Relaxed surfaces of Ta2S3 (P21/m)

Miller indices refer to the conventional cell with roughly a = 6.2 Å, b = 3.3 Å, c = 8.8 Å, beta = 103.0°. A slab's termination, or an adsorbate's site, needn't be the most stable one. Unless it was free, the lattice is the bulk crystal's, which may come from another functional.

A (10-1) slab (18 S and 12 Ta atoms), relaxed in r2SCAN+rVV10:
30
Lattice="3.2932 0 0 0 9.595 0 0 0 29.4643" pbc="T T F"
S 0.823 0.597 7.498
S 2.47 7.096 7.51
S 2.47 3.55 7.904
Ta 0.823 5.322 8.258
Ta 0.823 8.353 9.06
Ta 2.47 1.273 9.179
Ta 2.47 4.328 10.298
S 0.823 6.135 10.514
S 2.47 9.023 10.705
S 0.823 2.423 10.858
S 2.47 4.393 13.003
S 0.823 7.491 13.172
S 2.47 0.724 13.504
Ta 0.823 2.504 13.659
Ta 0.823 5.59 14.624
Ta 2.47 8.107 14.84
Ta 2.47 1.598 15.806
S 0.823 3.378 15.96
S 2.47 6.206 16.292
S 0.823 9.304 16.461
S 2.47 1.679 18.607
S 0.823 4.675 18.759
S 2.47 7.562 18.95
Ta 0.823 9.369 19.167
Ta 0.823 2.829 20.285
Ta 2.47 5.344 20.405
Ta 2.47 8.375 21.206
S 0.823 0.552 21.561
S 2.47 3.505 21.966
S 0.823 6.601 21.955
